Relaxed structures: Sc2HfIr9

In Sc2HfIr9, one Ir atom in 18 (site 1 of 4) was replaced by Cu or Pt. All runs used one cell of 24 atoms, in which the atoms and the lattice relaxed.

Sc2HfIr9 (P4/mmm), relaxed in r2SCAN:
{"group": "P4/mmm", "cell": {"a": 3.925, "c": 11.792}, "sites": [["Hf", "1a", 0, 0, 0], ["Ir", "1c", 0.5, 0.5, 0], ["Ir", "2e", 0, 0.5, 0.5], ["Ir", "2h", 0.5, 0.5, 0.3339], ["Ir", "4i", 0, 0.5, 0.167], ["Sc", "2g", 0, 0, 0.3339]]}

Sc2HfIr9 (P4/mmm), relaxed in PBEsol:
{"group": "P4/mmm", "cell": {"a": 3.904, "c": 11.73}, "sites": [["Hf", "1a", 0, 0, 0], ["Ir", "1c", 0.5, 0.5, 0], ["Ir", "2e", 0, 0.5, 0.5], ["Ir", "2h", 0.5, 0.5, 0.3341], ["Ir", "4i", 0, 0.5, 0.1674], ["Sc", "2g", 0, 0, 0.3341]]}

Sc2HfIr9 (P4/mmm), relaxed in r2SCAN+rVV10:
{"group": "P4/mmm", "cell": {"a": 3.913, "c": 11.754}, "sites": [["Hf", "1a", 0, 0, 0], ["Ir", "1c", 0.5, 0.5, 0], ["Ir", "2e", 0, 0.5, 0.5], ["Ir", "2h", 0.5, 0.5, 0.3339], ["Ir", "4i", 0, 0.5, 0.1671], ["Sc", "2g", 0, 0, 0.3339]]}

Cu substituting for Ir (site 1 of 4) in Sc2HfIr9 (P4/mmm), 1 in 18, relaxed in r2SCAN:
{"group": "I4/mmm", "cell": {"a": 5.551, "c": 23.461}, "sites": [["Cu", "2a", 0, 0, 0], ["Hf", "4c", 0, 0.5, 0], ["Ir", "2b", 0, 0, 0.5], ["Ir", "4e", 0, 0, 0.1672], ["Ir", "4e", 0, 0, 0.3346], ["Ir", "8f", 0.25, 0.25, 0.25], ["Ir", "16m", 0.2468, 0.2468, 0.0828], ["Sc", "8g", 0, 0.5, 0.167]]}

Cu substituting for Ir (site 1 of 4) in Sc2HfIr9 (P4/mmm), 1 in 18, relaxed in PBEsol:
{"group": "I4/mmm", "cell": {"a": 5.517, "c": 23.366}, "sites": [["Cu", "2a", 0, 0, 0], ["Hf", "4c", 0, 0.5, 0], ["Ir", "2b", 0, 0, 0.5], ["Ir", "4e", 0, 0, 0.1673], ["Ir", "4e", 0, 0, 0.3344], ["Ir", "8f", 0.25, 0.25, 0.25], ["Ir", "16m", 0.2472, 0.2472, 0.083], ["Sc", "8g", 0, 0.5, 0.167]]}

Cu substituting for Ir (site 1 of 4) in Sc2HfIr9 (P4/mmm), 1 in 18, relaxed in r2SCAN+rVV10:
{"group": "I4/mmm", "cell": {"a": 5.533, "c": 23.387}, "sites": [["Cu", "2a", 0, 0, 0], ["Hf", "4c", 0, 0.5, 0], ["Ir", "2b", 0, 0, 0.5], ["Ir", "4e", 0, 0, 0.1672], ["Ir", "4e", 0, 0, 0.3346], ["Ir", "8f", 0.25, 0.25, 0.25], ["Ir", "16m", 0.2469, 0.2469, 0.0828], ["Sc", "8g", 0, 0.5, 0.1669]]}

Pt substituting for Ir (site 1 of 4) in Sc2HfIr9 (P4/mmm), 1 in 18, relaxed in r2SCAN:
{"group": "I4/mmm", "cell": {"a": 5.559, "c": 23.56}, "sites": [["Hf", "4c", 0, 0.5, 0], ["Ir", "2b", 0, 0, 0.5], ["Ir", "4e", 0, 0, 0.1671], ["Ir", "4e", 0, 0, 0.3337], ["Ir", "8f", 0.25, 0.25, 0.25], ["Ir", "16m", 0.2499, 0.2499, 0.4161], ["Pt", "2a", 0, 0, 0], ["Sc", "8g", 0, 0.5, 0.1672]]}

Pt substituting for Ir (site 1 of 4) in Sc2HfIr9 (P4/mmm), 1 in 18, relaxed in PBEsol:
{"group": "I4/mmm", "cell": {"a": 5.529, "c": 23.439}, "sites": [["Hf", "4c", 0, 0.5, 0], ["Ir", "2b", 0, 0, 0.5], ["Ir", "4e", 0, 0, 0.1672], ["Ir", "4e", 0, 0, 0.3335], ["Ir", "8f", 0.25, 0.25, 0.25], ["Ir", "16m", 0.2499, 0.2499, 0.4159], ["Pt", "2a", 0, 0, 0], ["Sc", "8g", 0, 0.5, 0.1673]]}

Pt substituting for Ir (site 1 of 4) in Sc2HfIr9 (P4/mmm), 1 in 18, relaxed in r2SCAN+rVV10:
{"group": "I4/mmm", "cell": {"a": 5.542, "c": 23.485}, "sites": [["Hf", "4c", 0, 0.5, 0], ["Ir", "2b", 0, 0, 0.5], ["Ir", "4e", 0, 0, 0.1671], ["Ir", "4e", 0, 0, 0.3336], ["Ir", "8f", 0.25, 0.25, 0.25], ["Ir", "16m", 0.2499, 0.2499, 0.4161], ["Pt", "2a", 0, 0, 0], ["Sc", "8g", 0, 0.5, 0.1672]]}
